Relaxed crystal structures

TcSi15N32 (R-3), relaxed in r2SCAN:
{"group": "R-3", "cell": {"a": 12.666, "c": 7.743}, "sites": [["Tc", "3a", 0, 0, 0], ["Si", "9e", 0.5, 0, 0], ["Si", "18f", 0.9157, 0.8323, 0.3353], ["Si", "18f", 0.7482, -0.0002, -0.0008], ["N", "6c", 0, 0, 0.4041], ["N", "18f", 0.3329, 0.1665, 0.0711], ["N", "18f", 0.1229, 0.9795, 0.1428], ["N", "18f", 0.9472, 0.1481, 0.7993], ["N", "18f", 0.7818, 0.8141, 0.4693], ["N", "18f", 0.9484, 0.646, 0.8015]]}

TcSi15N32 (R-3), relaxed in PBE0:
{"group": "R-3", "cell": {"a": 12.609, "c": 7.709}, "sites": [["Tc", "3a", 0, 0, 0], ["Si", "9e", 0.5, 0, 0], ["Si", "18f", 0.9157, 0.8323, 0.3353], ["Si", "18f", 0.7482, -0.0002, -0.0007], ["N", "6c", 0, 0, 0.4051], ["N", "18f", 0.3329, 0.1665, 0.0721], ["N", "18f", 0.1224, 0.9789, 0.1429], ["N", "18f", 0.947, 0.1476, 0.7996], ["N", "18f", 0.7815, 0.8135, 0.4695], ["N", "18f", 0.9481, 0.6455, 0.8018]]}

MoSi14PN32 (P1), relaxed in r2SCAN:
{"group": "P1", "cell": {"a": 7.766, "b": 7.755, "c": 7.76, "alpha": 109.53, "beta": 109.54, "gamma": 109.53}, "sites": [["Mo", "1a", -0.001, -0.0012, -0.0014], ["P", "1a", 0.2493, 0.252, 0.5022], ["Si", "1a", 0.4991, 0.5003, 0.0015], ["Si", "1a", -0.0019, 0.4994, 0.4986], ["Si", "1a", 0.5015, 0.0004, 0.5006], ["Si", "1a", 0.5024, 0.2477, 0.2506], ["Si", "1a", 0.2503, 0.5022, 0.2486], ["Si", "1a", 0.7507, 0.7485, 0.4983], ["Si", "1a", 0.5004, 0.7517, 0.7491], ["Si", "1a", 0.7501, 0.4991, 0.75], ["Si", "1a", 0.7465, 0.2488, 0.9977], ["Si", "1a", 0.9962, 0.7448, 0.248], ["Si", "1a", 0.2503, 0.9974, 0.747], ["Si", "1a", 0.2532, 0.751, 0.0017], ["Si", "1a", 0.001, 0.2544, 0.7517], ["Si", "1a", 0.7501, 0.0004, 0.2535], ["N", "1a", 0.4024, 0.4026, 0.4074], ["N", "1a", 0.595, 0.5946, 0.597], ["N", "1a", 0.4039, 0.9034, 0.9043], ["N", "1a", 0.9042, 0.404, 0.9045], ["N", "1a", 0.9061, 0.9059, 0.4029], ["N", "1a", 0.5972, 0.0946, 0.095], ["N", "1a", 0.0955, 0.5968, 0.0953], ["N", "1a", 0.0972, 0.0967, 0.5927], ["N", "1a", 0.2716, 1.0013, 0.1665], ["N", "1a", 0.165, 0.2711, 0.9991], ["N", "1a", 1.006, 0.1679, 0.2757], ["N", "1a", 0.7283, 0.0013, 0.8344], ["N", "1a", 0.8337, 0.7267, -0.0001], ["N", "1a", 0.0007, 0.8352, 0.7277], ["N", "1a", 0.7459, 0.0005, 0.6503], ["N", "1a", 0.6507, 0.7449, 0.0005], ["N", "1a", 0.0014, 0.6509, 0.7448], ["N", "1a", 0.2546, 0.0036, 0.3504], ["N", "1a", 0.3493, 0.2543, -0.0004], ["N", "1a", 0.0029, 0.3501, 0.2575], ["N", "1a", 0.2527, 0.4983, 0.6549], ["N", "1a", 0.6561, 0.2521, 0.5028], ["N", "1a", 0.5033, 0.6555, 0.2529], ["N", "1a", 0.7468, 0.4961, 0.3436], ["N", "1a", 0.3441, 0.7478, 0.4965], ["N", "1a", 0.4917, 0.3407, 0.7428], ["N", "1a", 0.749, 0.4968, 0.1548], ["N", "1a", 0.1557, 0.7492, 0.4978], ["N", "1a", 0.4958, 0.1548, 0.7468], ["N", "1a", 0.2502, 0.4996, 0.843], ["N", "1a", 0.8446, 0.2501, 0.5015], ["N", "1a", 0.5012, 0.8439, 0.2502]]}

AlRuSi14N32 (P1), relaxed in r2SCAN:
{"group": "P1", "cell": {"a": 7.762, "b": 7.769, "c": 7.765, "alpha": 109.5, "beta": 109.47, "gamma": 109.48}, "sites": [["Ru", "1a", 0.0039, 0.0001, 0.0052], ["Al", "1a", 0.2537, 0.2519, 0.5039], ["Si", "1a", 0.501, 0.4993, -0.001], ["Si", "1a", 0.0016, 0.5011, 0.5021], ["Si", "1a", 0.4994, -0.001, 0.4996], ["Si", "1a", 0.5043, 0.254, 0.253], ["Si", "1a", 0.2542, 0.5035, 0.2523], ["Si", "1a", 0.7485, 0.7479, 0.4969], ["Si", "1a", 0.4951, 0.747, 0.7476], ["Si", "1a", 0.747, 0.4953, 0.7484], ["Si", "1a", 0.7479, 0.2518, 0.9997], ["Si", "1a", 1.0023, 0.7486, 0.2532], ["Si", "1a", 0.2506, 1.0007, 0.7479], ["Si", "1a", 0.2521, 0.7469, -0.0006], ["Si", "1a", 0.0002, 0.2501, 0.7473], ["Si", "1a", 0.7469, -0.0003, 0.2516], ["N", "1a", 0.4076, 0.4072, 0.3992], ["N", "1a", 0.5964, 0.5963, 0.5945], ["N", "1a", 0.4046, 0.9062, 0.9053], ["N", "1a", 0.9059, 0.4036, 0.9048], ["N", "1a", 0.9039, 0.9038, 0.4048], ["N", "1a", 0.5946, 0.0955, 0.0952], ["N", "1a", 0.0949, 0.5943, 0.0946], ["N", "1a", 0.0913, 0.0916, 0.5997], ["N", "1a", 0.2627, 0.9959, 0.1618], ["N", "1a", 0.1625, 0.2607, 1], ["N", "1a", 0.9876, 0.1591, 0.2499], ["N", "1a", 0.7412, 0.0004, 0.8381], ["N", "1a", 0.8375, 0.7402, 0.0018], ["N", "1a", -0.0007, 0.837, 0.7382], ["N", "1a", 0.7462, -0.0004, 0.6518], ["N", "1a", 0.6511, 0.7466, 0.0002], ["N", "1a", -0.0011, 0.6517, 0.7479], ["N", "1a", 0.2534, 0.9915, 0.3448], ["N", "1a", 0.3483, 0.2527, -0.0003], ["N", "1a", -0.0027, 0.3481, 0.2512], ["N", "1a", 0.2498, 0.508, 0.6575], ["N", "1a", 0.655, 0.2504, 0.5009], ["N", "1a", 0.5012, 0.6552, 0.2499], ["N", "1a", 0.7511, 0.4997, 0.3458], ["N", "1a", 0.3453, 0.749, 0.4997], ["N", "1a", 0.5082, 0.3497, 0.7581], ["N", "1a", 0.7514, 0.5004, 0.1568], ["N", "1a", 0.1558, 0.7504, 0.5], ["N", "1a", 0.502, 0.1561, 0.7525], ["N", "1a", 0.2498, 0.5015, 0.8453], ["N", "1a", 0.8446, 0.2497, 0.5004], ["N", "1a", 0.5012, 0.8443, 0.2497]]}

TcSi15N31F (R3), relaxed in r2SCAN:
{"group": "R3", "cell": {"a": 12.695, "c": 7.773}, "sites": [["Tc", "3a", 0, 0, -0.0119], ["F", "3a", 0, 0, 0.358], ["N", "3a", 0, 0, 0.645], ["Si", "9b", 0.4992, -0.0008, 0.0006], ["Si", "9b", 0.9101, 0.822, 0.3278], ["Si", "9b", 0.0809, 0.1601, 0.6684], ["Si", "9b", 0.7478, 0.0022, 0.0006], ["Si", "9b", 0.2531, 0.0022, 0.0004], ["N", "9b", 0.3366, 0.1682, 0.071], ["N", "9b", 0.6702, 0.8347, 0.9278], ["N", "9b", 0.1233, 0.9804, 0.1405], ["N", "9b", 0.8715, 0.0223, 0.8642], ["N", "9b", 0.9447, 0.1486, 0.8034], ["N", "9b", 0.0527, 0.8526, 0.2014], ["N", "9b", 0.7851, 0.8159, 0.4683], ["N", "9b", 0.217, 0.1835, 0.5278], ["N", "9b", 0.9472, 0.6441, 0.8014], ["N", "9b", 0.053, 0.3547, 0.1978]]}

ReSi15N32 (R-3), relaxed in r2SCAN:
{"group": "R-3", "cell": {"a": 12.675, "c": 7.747}, "sites": [["Re", "3a", 0, 0, 0], ["Si", "9e", 0.5, 0, 0], ["Si", "18f", 0.9156, 0.8322, 0.3355], ["Si", "18f", 0.748, -0.0002, -0.0008], ["N", "6c", 0, 0, 0.4041], ["N", "18f", 0.3329, 0.1665, 0.0711], ["N", "18f", 0.1231, 0.9795, 0.1429], ["N", "18f", 0.9471, 0.1484, 0.799], ["N", "18f", 0.7818, 0.8141, 0.4694], ["N", "18f", 0.9484, 0.646, 0.8015]]}

ReN2 (Pa-3), relaxed in r2SCAN:
{"group": "Pa-3", "cell": {"a": 4.921}, "sites": [["Re", "4a", 0, 0, 0], ["N", "8c", 0.4129, 0.4129, 0.4129]]}

TcN2 (Pa-3), relaxed in r2SCAN:
{"group": "Pa-3", "cell": {"a": 4.913}, "sites": [["Tc", "4a", 0, 0, 0], ["N", "8c", 0.4163, 0.4163, 0.4163]]}

MnTcSi14N32 (P-1), relaxed in r2SCAN:
{"group": "P-1", "cell": {"a": 7.771, "b": 7.784, "c": 7.781, "alpha": 109.53, "beta": 109.44, "gamma": 109.55}, "sites": [["Tc", "1a", 0, 0, 0], ["Mn", "1e", 0.5, 0.5, 0], ["Si", "1g", 0, 0.5, 0.5], ["Si", "1f", 0.5, 0, 0.5], ["Si", "2i", 0.2504, 0.2513, 0.5021], ["Si", "2i", 0.5027, 0.2501, 0.2526], ["Si", "2i", 0.2514, 0.503, 0.2516], ["Si", "2i", 0.7478, 0.2503, 0.9993], ["Si", "2i", 1.0002, 0.7479, 0.2516], ["Si", "2i", 0.2501, 0.9983, 0.7469], ["N", "2i", 0.4043, 0.4043, 0.404], ["N", "2i", 0.4042, 0.9045, 0.9048], ["N", "2i", 0.9045, 0.4042, 0.9048], ["N", "2i", 0.9046, 0.9046, 0.404], ["N", "2i", 0.2651, 0.9988, 0.164], ["N", "2i", 0.1624, 0.265, 0.9994], ["N", "2i", 1.0004, 0.1639, 0.266], ["N", "2i", 0.7472, 0.0012, 0.6515], ["N", "2i", 0.656, 0.7547, -0.0003], ["N", "2i", -0.0002, 0.6515, 0.7463], ["N", "2i", 0.2497, 0.502, 0.6538], ["N", "2i", 0.6556, 0.251, 0.5014], ["N", "2i", 0.5017, 0.66, 0.2578], ["N", "2i", 0.7558, 0.4982, 0.1601], ["N", "2i", 0.1557, 0.7502, 0.4996], ["N", "2i", 0.499, 0.154, 0.7481]]}

NiTcSi14N32 (P-1), relaxed in r2SCAN:
{"group": "P-1", "cell": {"a": 7.755, "b": 7.765, "c": 7.762, "alpha": 109.51, "beta": 109.44, "gamma": 109.5}, "sites": [["Tc", "1a", 0, 0, 0], ["Ni", "1e", 0.5, 0.5, 0], ["Si", "1g", 0, 0.5, 0.5], ["Si", "1f", 0.5, 0, 0.5], ["Si", "2i", 0.2506, 0.252, 0.5034], ["Si", "2i", 0.5029, 0.2511, 0.2524], ["Si", "2i", 0.2514, 0.5026, 0.2505], ["Si", "2i", 0.7465, 0.2503, 0.9988], ["Si", "2i", -0.0008, 0.7479, 0.2511], ["Si", "2i", 0.2505, 0.9995, 0.7471], ["N", "2i", 0.4041, 0.4042, 0.4042], ["N", "2i", 0.4041, 0.9046, 0.9047], ["N", "2i", 0.9046, 0.4041, 0.9048], ["N", "2i", 0.9047, 0.9047, 0.404], ["N", "2i", 0.2656, 0.9991, 0.1638], ["N", "2i", 0.1633, 0.2651, 0.9993], ["N", "2i", 0, 0.1638, 0.266], ["N", "2i", 0.7467, 0.0007, 0.6512], ["N", "2i", 0.6553, 0.751, 0.9995], ["N", "2i", 1, 0.6511, 0.7461], ["N", "2i", 0.2506, 0.5018, 0.655], ["N", "2i", 0.6553, 0.2509, 0.5016], ["N", "2i", 0.5013, 0.6582, 0.2542], ["N", "2i", 0.7523, 0.4981, 0.1583], ["N", "2i", 0.1555, 0.7499, 0.4992], ["N", "2i", 0.4988, 0.1552, 0.7491]]}

CoTcSi14N32 (P-1), relaxed in r2SCAN:
{"group": "P-1", "cell": {"a": 7.759, "b": 7.764, "c": 7.764, "alpha": 109.51, "beta": 109.47, "gamma": 109.5}, "sites": [["Tc", "1a", 0, 0, 0], ["Co", "1e", 0.5, 0.5, 0], ["Si", "1g", 0, 0.5, 0.5], ["Si", "1f", 0.5, 0, 0.5], ["Si", "2i", 0.2512, 0.2521, 0.5037], ["Si", "2i", 0.5031, 0.2511, 0.2523], ["Si", "2i", 0.2519, 0.5031, 0.2511], ["Si", "2i", 0.7469, 0.2509, 0.9993], ["Si", "2i", 0.9993, 0.7475, 0.2512], ["Si", "2i", 0.2508, 0.9996, 0.7473], ["N", "2i", 0.4043, 0.4043, 0.4042], ["N", "2i", 0.4041, 0.9046, 0.9048], ["N", "2i", 0.9046, 0.4041, 0.9048], ["N", "2i", 0.9048, 0.9047, 0.404], ["N", "2i", 0.2651, 0.9991, 0.1636], ["N", "2i", 0.1635, 0.2644, 0.9999], ["N", "2i", 0.0003, 0.1639, 0.2658], ["N", "2i", 0.7469, 0.0007, 0.6514], ["N", "2i", 0.6547, 0.7497, 0.9998], ["N", "2i", 0, 0.6513, 0.7464], ["N", "2i", 0.2502, 0.5018, 0.6549], ["N", "2i", 0.6554, 0.2511, 0.5014], ["N", "2i", 0.5014, 0.658, 0.2537], ["N", "2i", 0.7519, 0.4983, 0.1579], ["N", "2i", 0.1557, 0.7502, 0.4995], ["N", "2i", 0.4992, 0.1551, 0.7489]]}
